Relaxed structures from a DFT study of B on Si's site at the Si core of the basal 30° Shockley partial in SiC (P63mc)

They can include metastable forms and reference structures, such as a clean host or a free molecule. Learned potentials proposed many of the starting structures, and made any amorphous part.

The defect in the dipole's cell (BC448Si447, charge -1), relaxed in r2SCAN:
896
Lattice="19.1785 -20.1684 -0.681 18.2296 20.1684 0.7312 0 0 12.3107" pbc="T T T"
C 20.714 -0.309 0.017
Si 11.87 0.264 0.047
Si 20.824 -2.196 0.136
C 15.399 -0.33 0.087
C 17.266 -17.957 0.191
Si 20.83 -17.332 0.196
C 20.885 -15.442 0.25
C 20.899 -5.351 0.244
Si 19.109 -4.727 0.23
C 19.056 -2.832 0.159
C 24.45 -2.785 0.181
Si 15.495 -2.219 0.194
Si 26.24 -2.111 0.204
C 15.55 -15.435 0.286
Si 19.11 -14.809 0.261
C 19.14 -12.913 0.291
C 24.501 -12.925 0.314
Si 15.582 -12.291 0.326
Si 20.924 -12.288 0.292
C 15.592 -10.405 0.326
C 20.932 -10.397 0.303
Si 17.368 -9.772 0.303
Si 22.714 -9.759 0.324
C 17.363 -7.879 0.285
C 22.707 -7.859 0.318
Si 15.583 -7.262 0.299
Si 20.92 -7.241 0.285
C 15.564 -5.376 0.272
Si 13.784 -4.757 0.312
Si 24.482 -4.683 0.277
C 13.744 -2.863 0.276
Si 10.25 -2.319 0.338
C 13.805 -12.906 0.365
C 10.256 -10.394 0.428
C 26.288 -10.402 0.384
Si 12.035 -9.779 0.377
C 12.033 -7.895 0.357
Si 10.253 -7.289 0.418
Si 26.286 -7.205 0.391
C 10.249 -5.415 0.422
C 26.283 -5.297 0.357
Si 28.071 -9.764 0.451
C 28.067 -7.854 0.476
Si 8.479 -4.787 0.496
C 8.486 -2.907 0.536
C 31.668 -5.347 0.598
Si 29.887 -4.686 0.554
C 29.925 -2.791 0.626
Si 8.666 0.247 0.592
C 3.218 -2.845 0.666
Si 4.996 -2.222 0.651
Si 31.734 -2.18 0.703
C 5.071 -0.327 0.749
Si 3.321 0.312 0.777
Si 35.413 0.321 0.838
C 31.833 -0.291 0.866
C 3.422 2.203 0.874
Si 7.049 2.788 0.938
Si 30.048 0.35 0.969
C 8.847 2.115 0.989
C 30.197 2.238 1.037
Si 33.731 2.843 0.963
C 7.089 4.686 0.996
Si 5.301 5.339 0.965
Si 7.111 7.863 1.041
Si 10.698 5.298 1.123
Si 32.013 5.369 1.072
C 10.69 7.212 1.124
Si 28.449 2.877 1.192
C 28.477 4.776 1.18
Si 26.712 5.4 1.247
C 26.709 7.287 1.233
Si 12.472 7.855 1.206
Si 28.485 7.898 1.175
C 12.464 9.754 1.216
Si 24.927 10.396 1.229
C 24.928 12.279 1.224
Si 12.469 12.929 1.249
C 25.006 2.262 1.313
C 12.498 4.684 1.259
C 23.185 4.751 1.322
Si 16.079 5.349 1.328
Si 21.41 5.37 1.343
C 16.053 7.246 1.284
C 21.385 7.264 1.31
Si 17.829 7.876 1.305
Si 23.156 7.891 1.285
C 17.818 9.765 1.293
C 23.15 9.774 1.266
Si 14.247 10.392 1.262
Si 19.597 10.398 1.293
C 14.251 12.292 1.282
C 19.602 12.292 1.3
Si 17.826 12.916 1.309
Si 23.158 12.907 1.27
C 17.851 14.805 1.339
C 23.173 14.791 1.301
Si 16.078 15.44 1.339
Si 21.408 15.431 1.337
C 14.342 2.189 1.423
C 19.709 2.216 1.429
Si 12.526 2.786 1.354
Si 17.922 2.836 1.427
Si 23.238 2.86 1.371
C 17.867 4.726 1.359
C 16.129 17.334 1.4
Si 17.917 17.965 1.417
C 23.398 -0.281 1.52
Si 19.814 0.321 1.537
Si 25.18 0.374 1.452
C 17.998 19.86 1.494
C 18.064 -0.321 1.576
Si 14.456 0.298 1.6
C 19.927 -17.959 1.721
Si 18.16 -17.33 1.74
C 16.397 -2.846 1.732
C 21.742 -2.814 1.693
Si 18.155 -2.209 1.686
Si 23.522 -2.162 1.687
C 12.665 -0.352 1.694
C 18.213 -15.439 1.794
Si 16.441 -14.807 1.825
Si 21.79 -14.814 1.798
C 21.818 -12.915 1.829
Si 18.249 -12.29 1.835
C 18.26 -10.401 1.84
Si 20.038 -9.766 1.839
C 14.695 -7.882 1.847
C 20.031 -7.87 1.825
Si 18.249 -7.252 1.817
C 18.228 -5.364 1.781
C 23.587 -5.327 1.818
Si 16.444 -4.739 1.793
Si 21.79 -4.709 1.774
C 27.193 -2.726 1.816
Si 12.83 -2.235 1.808
C 16.47 -12.913 1.856
Si 12.921 -12.281 1.914
Si 23.605 -12.291 1.851
C 12.927 -10.4 1.907
C 23.61 -10.394 1.869
Si 14.701 -9.774 1.868
Si 25.394 -9.755 1.914
C 25.389 -7.844 1.92
Si 12.913 -7.269 1.884
Si 23.601 -7.222 1.861
C 12.895 -5.38 1.867
Si 11.114 -4.76 1.944
Si 27.188 -4.643 1.906
Si 9.364 -9.78 1.976
C 9.362 -7.901 1.963
Si 7.589 -7.279 2.023
Si 28.964 -7.218 2.034
C 7.597 -5.402 2.046
C 11.068 -2.833 1.951
C 28.97 -5.319 2.053
Si 5.837 -4.751 2.106
Si 7.664 -2.26 2.117
Si 32.579 -4.718 2.16
C 5.875 -2.856 2.164
C 32.632 -2.826 2.227
Si 2.344 -2.208 2.216
Si 28.995 -2.091 2.158
C 7.825 -0.367 2.196
Si 34.425 -2.198 2.266
C 2.415 -0.313 2.294
Si 0.66 0.319 2.317
Si 6.023 0.287 2.277
C 34.519 -0.305 2.363
Si 32.755 0.33 2.397
C 6.124 2.175 2.445
Si 4.341 2.82 2.43
C 29.043 -0.208 2.473
C 32.844 2.221 2.496
C 4.393 4.714 2.488
Si 9.781 2.727 2.62
Si 31.085 2.858 2.567
C 9.791 4.646 2.626
C 31.125 4.75 2.615
Si 8 5.311 2.56
C 8.007 7.223 2.585
C 27.585 2.247 2.731
Si 29.365 5.407 2.689
C 29.376 7.291 2.701
Si 9.792 7.852 2.653
C 9.786 9.757 2.68
Si 11.569 10.396 2.746
Si 25.868 2.891 2.83
C 25.829 4.779 2.802
Si 13.396 5.329 2.8
Si 24.061 5.387 2.846
C 13.375 7.231 2.761
C 24.044 7.277 2.821
Si 15.155 7.867 2.811
Si 20.495 7.883 2.846
Si 25.819 7.896 2.777
C 15.143 9.76 2.807
C 20.486 9.77 2.83
C 25.815 9.774 2.759
Si 16.925 10.395 2.829
Si 22.263 10.4 2.81
C 11.568 12.302 2.772
C 16.931 12.291 2.843
C 22.267 12.289 2.812
Si 15.151 12.918 2.831
Si 20.494 12.914 2.84
C 11.607 2.135 2.897
C 22.363 2.231 2.93
C 15.192 4.713 2.868
C 20.529 4.736 2.894
Si 18.749 5.36 2.89
C 18.722 7.255 2.85
C 15.177 14.808 2.862
C 20.515 14.802 2.87
Si 18.746 15.437 2.888
C 18.792 17.331 2.946
C 26.089 -0.208 2.99
Si 22.474 0.336 3.037
C 17.039 2.206 2.975
Si 15.242 2.824 2.95
Si 20.585 2.846 2.952
C 15.406 -0.334 3.132
C 20.716 -0.308 3.089
Si 17.154 0.31 3.089
B 27.577 0.59 3.111
C 19.057 -2.831 3.238
Si 20.826 -2.195 3.212
C 17.265 -17.957 3.27
Si 20.832 -17.333 3.271
C 20.886 -15.442 3.327
Si 19.11 -14.809 3.338
C 15.564 -5.376 3.346
C 20.9 -5.35 3.32
Si 19.11 -4.726 3.308
C 13.745 -2.867 3.333
C 24.454 -2.774 3.26
Si 15.495 -2.223 3.258
Si 26.241 -2.072 3.272
Si 11.793 0.254 3.295
C 15.55 -15.435 3.364
C 13.804 -12.905 3.443
C 19.14 -12.913 3.369
C 24.499 -12.923 3.392
Si 15.582 -12.29 3.402
Si 20.924 -12.288 3.369
C 15.592 -10.404 3.4
C 20.932 -10.397 3.38
Si 17.368 -9.772 3.38
Si 22.714 -9.759 3.401
C 12.033 -7.895 3.434
C 17.363 -7.879 3.361
C 22.708 -7.858 3.395
Si 15.583 -7.262 3.376
Si 20.921 -7.24 3.361
C 26.284 -5.296 3.436
Si 13.784 -4.759 3.384
Si 24.486 -4.675 3.354
C 10.257 -10.394 3.506
C 26.288 -10.402 3.462
Si 12.036 -9.779 3.453
Si 28.07 -9.764 3.529
Si 10.253 -7.29 3.486
Si 26.286 -7.203 3.469
C 10.248 -5.417 3.492
C 28.067 -7.854 3.555
Si 8.476 -4.792 3.585
Si 29.89 -4.685 3.618
C 8.474 -2.918 3.646
Si 10.229 -2.317 3.598
C 31.67 -5.348 3.674
C 3.218 -2.844 3.737
C 29.933 -2.793 3.676
Si 4.997 -2.222 3.72
Si 31.74 -2.18 3.766
C 5.08 -0.326 3.792
Si 3.325 0.312 3.834
Si 8.593 0.262 3.841
C 31.853 -0.29 3.91
Si 35.41 0.321 3.917
C 3.425 2.202 3.948
Si 30.079 0.348 3.956
Si 7.035 2.803 4.023
Si 33.731 2.843 4.04
Si 5.298 5.344 4.043
C 8.812 2.139 4.086
C 30.199 2.244 4.104
C 7.081 4.696 4.075
Si 32.012 5.37 4.148
Si 7.11 7.863 4.118
C 10.218 -0.507 4.16
Si 28.464 2.939 4.198
C 28.488 4.813 4.238
Si 10.7 5.298 4.197
C 10.69 7.212 4.2
C 12.503 4.688 4.33
Si 26.713 5.408 4.317
C 26.708 7.292 4.31
Si 12.473 7.854 4.283
Si 28.487 7.897 4.251
C 12.464 9.754 4.294
C 23.15 9.774 4.344
Si 14.248 10.392 4.339
Si 24.927 10.396 4.305
C 24.929 12.28 4.3
Si 12.47 12.928 4.326
Si 23.158 12.907 4.346
C 24.992 2.255 4.396
Si 12.539 2.796 4.426
Si 23.23 2.863 4.449
C 17.865 4.725 4.437
C 23.182 4.753 4.4
Si 16.078 5.348 4.406
Si 21.408 5.371 4.42
C 16.052 7.245 4.362
C 21.384 7.264 4.387
Si 17.828 7.876 4.382
Si 23.157 7.892 4.362
C 17.817 9.765 4.37
Si 19.597 10.398 4.37
C 14.252 12.292 4.36
C 19.602 12.292 4.378
Si 17.826 12.916 4.386
C 17.851 14.805 4.418
C 23.173 14.792 4.374
Si 16.077 15.441 4.417
Si 21.408 15.431 4.412
Si 25.103 0.357 4.491
C 14.359 2.191 4.495
C 19.706 2.216 4.506
Si 17.92 2.834 4.505
C 16.128 17.335 4.479
Si 17.916 17.965 4.496
C 23.358 -0.291 4.598
Si 19.808 0.32 4.612
C 17.996 19.86 4.576
C 18.047 -0.319 4.654
Si 14.54 0.297 4.663
C 19.931 -17.96 4.798
Si 18.162 -17.33 4.817
C 16.386 -2.842 4.81
C 21.739 -2.818 4.771
Si 18.149 -2.208 4.763
Si 23.515 -2.17 4.762
C 12.849 -0.367 4.751
C 18.214 -15.44 4.872
Si 16.442 -14.807 4.902
Si 21.787 -14.811 4.876
C 16.47 -12.912 4.933
C 21.816 -12.913 4.907
Si 18.25 -12.29 4.913
Si 23.605 -12.291 4.929
C 18.259 -10.401 4.918
C 23.61 -10.395 4.947
Si 14.706 -9.78 4.945
Si 20.038 -9.766 4.916
C 14.706 -7.895 4.925
C 20.031 -7.87 4.902
Si 18.247 -7.251 4.894
Si 23.601 -7.222 4.937
C 12.928 -5.42 4.945
C 18.224 -5.363 4.858
C 23.587 -5.326 4.893
Si 16.439 -4.737 4.871
Si 21.789 -4.711 4.851
C 27.215 -2.72 4.892
Si 12.876 -2.262 4.881
Si 12.921 -12.28 4.992
C 12.927 -10.399 4.985
Si 25.394 -9.756 4.991
C 9.365 -7.893 5.041
C 25.389 -7.845 4.997
Si 12.93 -7.288 4.961
Si 11.155 -4.839 5.018
Si 27.193 -4.643 4.979
C 11.168 -3.009 5.021
Si 9.366 -9.775 5.053
Si 7.588 -7.28 5.101
Si 28.965 -7.217 5.111
C 7.589 -5.406 5.126
C 28.976 -5.315 5.127
Si 5.827 -4.757 5.184
Si 32.576 -4.717 5.236
C 5.842 -2.87 5.243
Si 7.601 -2.252 5.199
Si 29.05 -2.147 5.217
C 32.626 -2.822 5.304
Si 2.351 -2.209 5.294
Si 34.422 -2.198 5.343
C 7.613 -0.358 5.296
Si 27.635 0.552 5.295
C 2.435 -0.313 5.37
C 34.508 -0.304 5.442
Si 0.67 0.318 5.393
Si 5.926 0.303 5.369
C 29.259 -0.291 5.521
Si 32.739 0.329 5.471
C 6.099 2.189 5.525
Si 4.33 2.832 5.51
C 32.839 2.22 5.574
Si 31.081 2.856 5.638
C 4.386 4.721 5.566
Si 8.002 5.312 5.636
Si 9.8 2.74 5.688
C 9.797 4.653 5.702
C 31.123 4.748 5.693
C 8.008 7.223 5.663
Si 9.793 7.851 5.731
C 27.617 2.356 5.77
Si 29.364 5.405 5.768
C 13.374 7.229 5.839
C 29.375 7.289 5.781
C 9.787 9.756 5.757
C 25.816 9.777 5.837
Si 11.569 10.395 5.823
C 11.569 12.301 5.85
C 10.245 -0.516 5.9
Si 25.858 2.91 5.896
C 15.19 4.713 5.949
C 25.828 4.789 5.876
Si 13.394 5.326 5.881
Si 24.058 5.393 5.922
C 18.721 7.255 5.928
C 24.044 7.281 5.899
Si 15.154 7.866 5.889
Si 20.495 7.883 5.924
Si 25.819 7.899 5.854
C 15.143 9.759 5.884
C 20.486 9.77 5.908
Si 16.925 10.395 5.907
Si 22.263 10.401 5.887
C 16.93 12.291 5.92
C 22.268 12.291 5.889
Si 15.15 12.918 5.908
Si 20.495 12.915 5.917
C 15.175 14.809 5.94
C 20.517 14.802 5.948
C 26.069 -0.239 6.047
C 11.638 2.154 5.956
C 22.357 2.231 6.007
Si 15.239 2.822 6.031
Si 20.582 2.846 6.029
C 20.528 4.736 5.971
Si 18.748 5.36 5.967
Si 18.748 15.437 5.966
C 18.796 17.331 6.023
Si 22.46 0.337 6.116
C 17.038 2.206 6.057
C 15.399 -0.33 6.242
C 20.707 -0.31 6.166
Si 11.87 0.264 6.203
Si 17.151 0.311 6.186
C 17.265 -17.957 6.346
C 19.055 -2.833 6.313
C 24.454 -2.782 6.337
Si 15.495 -2.219 6.348
Si 20.823 -2.196 6.287
Si 26.245 -2.102 6.347
Si 20.83 -17.333 6.351
C 15.55 -15.435 6.441
C 20.885 -15.442 6.405
Si 19.109 -14.809 6.416
C 19.14 -12.913 6.447
Si 20.924 -12.288 6.447
C 17.363 -7.879 6.44
Si 20.92 -7.241 6.439
C 15.564 -5.376 6.427
C 20.899 -5.351 6.397
Si 19.109 -4.727 6.384
Si 24.484 -4.681 6.431
C 13.744 -2.863 6.431
C 13.805 -12.905 6.521
C 24.501 -12.925 6.469
Si 15.582 -12.29 6.481
C 15.592 -10.404 6.481
C 20.932 -10.397 6.458
C 26.288 -10.402 6.539
Si 12.036 -9.778 6.532
Si 17.368 -9.772 6.458
Si 22.714 -9.759 6.478
C 12.033 -7.894 6.512
C 22.707 -7.859 6.471
Si 15.583 -7.262 6.454
Si 26.286 -7.205 6.545
C 26.285 -5.297 6.511
Si 13.783 -4.757 6.467
Si 10.25 -2.319 6.493
C 10.256 -10.393 6.583
Si 28.071 -9.764 6.605
C 28.067 -7.854 6.631
Si 10.253 -7.289 6.574
C 10.249 -5.415 6.577
Si 8.479 -4.787 6.651
Si 29.891 -4.693 6.702
C 8.486 -2.907 6.691
Si 8.666 0.247 6.747
C 31.671 -5.349 6.752
C 3.217 -2.844 6.822
C 29.934 -2.8 6.77
Si 4.995 -2.222 6.806
Si 31.741 -2.183 6.851
C 5.071 -0.327 6.904
Si 3.32 0.312 6.933
C 31.848 -0.291 7.009
Si 35.412 0.321 6.99
C 3.422 2.203 7.029
Si 30.08 0.352 7.069
C 8.847 2.115 7.145
Si 7.049 2.788 7.094
Si 33.731 2.843 7.115
Si 5.301 5.339 7.12
C 30.2 2.239 7.185
C 7.089 4.686 7.151
Si 32.013 5.37 7.224
Si 7.111 7.863 7.196
Si 28.465 2.913 7.293
C 28.483 4.796 7.321
Si 10.698 5.298 7.278
C 10.69 7.212 7.279
Si 28.486 7.9 7.328
C 12.498 4.684 7.414
Si 26.712 5.409 7.395
C 16.053 7.246 7.439
C 26.709 7.292 7.388
Si 12.473 7.854 7.361
Si 23.155 7.894 7.439
C 12.464 9.754 7.371
C 17.818 9.765 7.448
C 23.149 9.775 7.421
Si 14.248 10.391 7.417
Si 19.597 10.399 7.448
Si 24.927 10.396 7.383
C 14.252 12.292 7.438
C 24.928 12.279 7.379
Si 12.471 12.927 7.403
Si 23.158 12.907 7.425
C 25 2.262 7.465
Si 12.526 2.786 7.51
Si 23.229 2.863 7.522
C 17.866 4.726 7.514
C 23.182 4.753 7.477
Si 16.079 5.349 7.483
Si 21.407 5.371 7.497
C 21.384 7.264 7.465
Si 17.829 7.876 7.46
C 19.602 12.292 7.455
Si 17.826 12.916 7.464
C 17.851 14.805 7.495
C 23.173 14.791 7.456
Si 16.077 15.44 7.493
Si 21.408 15.431 7.493
Si 25.13 0.37 7.556
C 14.342 2.189 7.578
C 19.708 2.216 7.584
Si 17.922 2.836 7.583
C 16.129 17.335 7.554
Si 17.917 17.965 7.572
C 17.998 19.86 7.649
C 18.063 -0.321 7.731
C 23.37 -0.286 7.66
Si 19.813 0.321 7.69
C 21.737 -2.817 7.846
Si 18.155 -2.209 7.841
Si 23.513 -2.169 7.835
C 12.665 -0.352 7.85
Si 14.456 0.298 7.756
C 19.926 -17.959 7.876
Si 18.159 -17.33 7.895
C 18.212 -15.44 7.95
C 18.227 -5.364 7.935
Si 16.444 -4.739 7.948
Si 21.788 -4.713 7.928
C 16.396 -2.846 7.888
Si 16.44 -14.808 7.981
Si 21.79 -14.814 7.953
C 16.469 -12.914 8.011
C 21.818 -12.915 7.984
Si 18.249 -12.291 7.991
Si 23.605 -12.291 8.006
C 18.259 -10.402 7.996
C 23.61 -10.394 8.024
Si 14.701 -9.774 8.023
Si 20.038 -9.766 7.994
C 14.695 -7.882 8.003
C 20.031 -7.871 7.98
Si 12.913 -7.269 8.039
Si 18.249 -7.252 7.972
Si 23.6 -7.226 8.014
C 12.895 -5.38 8.023
C 23.585 -5.332 7.969
C 27.199 -2.729 7.972
Si 12.83 -2.235 7.963
Si 12.922 -12.28 8.07
C 12.927 -10.4 8.063
Si 9.365 -9.78 8.132
Si 25.394 -9.756 8.069
C 9.362 -7.901 8.118
C 25.389 -7.845 8.074
Si 11.114 -4.76 8.1
Si 27.189 -4.652 8.058
C 11.068 -2.833 8.106
Si 7.589 -7.279 8.178
Si 28.965 -7.221 8.189
C 7.597 -5.402 8.201
C 28.973 -5.32 8.207
Si 5.837 -4.751 8.261
Si 32.579 -4.72 8.314
C 5.875 -2.857 8.319
Si 7.664 -2.26 8.273
Si 29.021 -2.143 8.3
C 32.634 -2.826 8.381
Si 2.343 -2.208 8.372
Si 34.428 -2.199 8.421
C 7.825 -0.367 8.351
C 2.414 -0.313 8.449
Si 6.023 0.287 8.433
C 34.522 -0.305 8.518
Si 0.658 0.319 8.472
Si 32.762 0.33 8.546
C 29.161 -0.262 8.593
C 6.124 2.175 8.6
Si 4.341 2.82 8.585
C 4.393 4.714 8.643
C 32.844 2.22 8.651
Si 31.087 2.858 8.717
Si 8 5.311 8.715
C 8.007 7.223 8.74
Si 9.781 2.727 8.775
C 9.791 4.646 8.781
C 31.124 4.749 8.77
Si 29.367 5.412 8.841
Si 9.792 7.852 8.808
C 9.787 9.757 8.835
C 27.59 2.371 8.854
C 13.375 7.231 8.916
C 29.376 7.292 8.857
Si 25.818 7.899 8.932
C 25.815 9.775 8.914
Si 11.569 10.395 8.901
C 11.569 12.301 8.928
Si 25.839 2.924 8.976
C 15.192 4.713 9.023
C 20.529 4.736 9.049
C 25.821 4.796 8.955
Si 13.396 5.329 8.955
Si 18.749 5.36 9.046
Si 24.053 5.397 9
C 18.721 7.255 9.006
C 24.041 7.283 8.977
Si 15.155 7.866 8.966
Si 20.495 7.883 9.002
C 15.144 9.759 8.962
C 20.486 9.77 8.985
Si 16.925 10.395 8.985
Si 22.263 10.4 8.965
C 16.931 12.291 8.998
C 22.267 12.29 8.967
Si 15.151 12.917 8.986
Si 20.494 12.914 8.995
C 15.177 14.808 9.017
C 20.515 14.802 9.026
Si 18.746 15.437 9.043
C 25.948 -0.285 9.117
C 11.607 2.135 9.052
C 17.04 2.206 9.131
C 22.363 2.23 9.085
Si 15.242 2.824 9.106
Si 20.584 2.846 9.108
C 18.791 17.331 9.101
C 20.713 -0.31 9.245
Si 17.155 0.31 9.245
Si 22.467 0.335 9.191
Si 27.59 0.553 9.216
C 15.407 -0.334 9.288
C 17.264 -17.957 9.426
Si 20.832 -17.333 9.427
C 19.055 -2.832 9.394
C 24.434 -2.799 9.416
Si 15.495 -2.223 9.414
Si 20.824 -2.197 9.367
Si 26.212 -2.134 9.427
C 15.548 -15.436 9.52
C 20.886 -15.442 9.482
Si 19.11 -14.81 9.493
C 19.14 -12.913 9.524
C 24.499 -12.922 9.547
Si 20.924 -12.289 9.524
C 20.932 -10.397 9.536
Si 17.368 -9.773 9.535
C 17.363 -7.879 9.516
C 22.707 -7.859 9.55
Si 15.583 -7.262 9.532
Si 20.92 -7.242 9.517
C 15.565 -5.376 9.502
C 20.899 -5.352 9.475
Si 13.785 -4.759 9.54
Si 19.109 -4.727 9.463
Si 24.476 -4.692 9.51
C 13.745 -2.867 9.488
Si 11.794 0.254 9.451
C 13.803 -12.907 9.599
Si 15.581 -12.291 9.558
C 15.592 -10.405 9.556
C 26.288 -10.402 9.617
Si 12.036 -9.779 9.608
Si 22.714 -9.76 9.556
C 12.033 -7.895 9.59
Si 10.253 -7.29 9.642
Si 26.285 -7.207 9.624
C 10.248 -5.417 9.648
C 26.281 -5.298 9.59
C 10.257 -10.395 9.662
Si 28.071 -9.764 9.684
C 28.067 -7.854 9.71
Si 8.476 -4.792 9.74
C 31.672 -5.349 9.83
Si 29.892 -4.694 9.777
C 8.474 -2.918 9.802
C 29.938 -2.8 9.838
Si 10.229 -2.317 9.753
C 3.218 -2.844 9.893
Si 4.997 -2.222 9.875
Si 31.748 -2.189 9.924
C 5.08 -0.327 9.948
Si 3.325 0.312 9.99
Si 8.593 0.262 9.997
C 31.875 -0.297 10.071
Si 30.135 0.342 10.147
Si 35.409 0.321 10.074
C 3.425 2.202 10.104
C 8.812 2.139 10.241
Si 7.035 2.803 10.178
Si 33.73 2.842 10.197
C 7.081 4.696 10.231
Si 5.298 5.344 10.198
C 10.218 -0.507 10.315
C 30.199 2.24 10.259
Si 32.01 5.369 10.305
Si 7.11 7.863 10.274
Si 28.475 2.964 10.379
C 28.488 4.822 10.398
Si 10.7 5.298 10.352
C 10.69 7.212 10.356
Si 12.473 7.854 10.439
Si 28.487 7.896 10.409
C 12.464 9.754 10.449
C 25 2.252 10.548
C 12.503 4.688 10.485
Si 26.709 5.414 10.475
C 16.052 7.245 10.517
C 21.384 7.264 10.543
C 26.707 7.294 10.466
Si 17.829 7.875 10.538
Si 23.156 7.894 10.518
C 17.817 9.765 10.526
C 23.15 9.775 10.499
Si 14.248 10.391 10.495
Si 19.597 10.398 10.526
Si 24.927 10.396 10.461
C 14.252 12.292 10.515
C 19.602 12.292 10.533
C 24.929 12.28 10.456
Si 12.471 12.927 10.481
Si 17.826 12.916 10.542
Si 23.158 12.907 10.501
C 23.173 14.792 10.529
Si 12.539 2.796 10.581
Si 23.229 2.862 10.605
C 17.866 4.724 10.592
C 23.183 4.752 10.555
Si 16.078 5.348 10.562
Si 21.408 5.371 10.576
C 17.85 14.805 10.573
Si 16.077 15.44 10.573
Si 21.408 15.431 10.568
C 16.128 17.335 10.635
Si 25.081 0.351 10.67
C 14.359 2.191 10.65
C 19.708 2.215 10.662
Si 17.92 2.834 10.661
Si 17.916 17.965 10.652
C 17.995 19.86 10.732
C 18.05 -0.319 10.811
C 23.349 -0.297 10.758
Si 14.54 0.297 10.818
Si 19.811 0.32 10.771
C 21.734 -2.821 10.927
Si 18.15 -2.208 10.92
Si 23.508 -2.179 10.922
C 12.849 -0.367 10.907
C 19.93 -17.96 10.953
Si 18.162 -17.331 10.973
C 18.213 -15.44 11.027
Si 21.787 -14.811 11.031
Si 18.247 -7.252 11.05
C 18.225 -5.363 11.014
Si 16.439 -4.737 11.026
Si 21.786 -4.715 11.008
C 16.387 -2.842 10.966
C 27.206 -2.721 11.047
Si 12.876 -2.262 11.037
Si 16.442 -14.807 11.058
C 16.469 -12.913 11.088
C 21.816 -12.913 11.062
Si 12.919 -12.282 11.149
Si 18.249 -12.29 11.068
Si 23.605 -12.292 11.085
C 12.927 -10.401 11.141
C 18.259 -10.401 11.073
C 23.61 -10.395 11.103
Si 14.705 -9.78 11.101
Si 20.038 -9.766 11.072
Si 25.394 -9.756 11.147
C 14.705 -7.895 11.08
C 20.031 -7.87 11.058
Si 12.93 -7.289 11.117
Si 23.599 -7.226 11.094
C 12.928 -5.42 11.1
C 23.584 -5.333 11.051
Si 27.191 -4.649 11.136
Si 9.366 -9.775 11.209
C 9.365 -7.893 11.196
C 25.389 -7.846 11.153
Si 11.155 -4.839 11.174
C 11.168 -3.009 11.176
Si 7.588 -7.281 11.257
Si 28.965 -7.218 11.268
C 7.589 -5.407 11.281
C 28.975 -5.315 11.285
Si 5.828 -4.757 11.339
Si 32.576 -4.717 11.395
C 5.842 -2.87 11.398
Si 7.601 -2.252 11.355
Si 2.351 -2.209 11.449
Si 29.049 -2.153 11.381
C 32.626 -2.823 11.464
Si 34.422 -2.199 11.502
C 7.613 -0.358 11.451
C 2.435 -0.313 11.525
Si 0.669 0.318 11.549
Si 5.927 0.303 11.524
C 34.508 -0.305 11.603
Si 32.741 0.328 11.645
Si 27.634 0.546 11.58
C 29.271 -0.293 11.69
C 6.099 2.189 11.68
C 32.838 2.218 11.732
Si 4.33 2.832 11.665
C 4.387 4.721 11.721
Si 9.8 2.74 11.843
Si 31.079 2.853 11.808
Si 8.002 5.312 11.792
C 8.008 7.223 11.818
C 27.619 2.362 11.941
C 9.797 4.653 11.858
C 31.121 4.745 11.851
Si 29.361 5.399 11.938
C 29.373 7.284 11.941
Si 9.793 7.851 11.886
C 9.787 9.756 11.912
C 25.828 4.788 12.031
Si 13.394 5.326 12.036
C 13.374 7.229 11.995
Si 15.154 7.866 12.044
Si 25.819 7.898 12.012
C 15.143 9.759 12.04
C 25.816 9.776 11.993
Si 11.569 10.395 11.979
Si 22.263 10.401 12.043
C 11.569 12.302 12.005
C 22.268 12.291 12.045
C 10.245 -0.516 12.056
C 11.638 2.154 12.111
Si 25.855 2.911 12.062
C 15.19 4.712 12.104
C 20.53 4.735 12.127
Si 18.749 5.36 12.123
Si 24.058 5.392 12.079
C 18.722 7.255 12.083
C 24.043 7.28 12.054
Si 20.496 7.883 12.08
C 20.486 9.77 12.063
Si 16.925 10.395 12.062
C 16.93 12.291 12.076
Si 15.15 12.918 12.064
Si 20.495 12.915 12.073
C 15.175 14.809 12.096
C 20.517 14.802 12.103
Si 18.748 15.437 12.121
C 26.059 -0.248 12.216
C 17.038 2.206 12.213
C 22.362 2.23 12.164
Si 15.239 2.822 12.186
Si 20.585 2.845 12.186
C 18.796 17.331 12.179
Si 17.152 0.311 12.342
Si 22.471 0.336 12.287
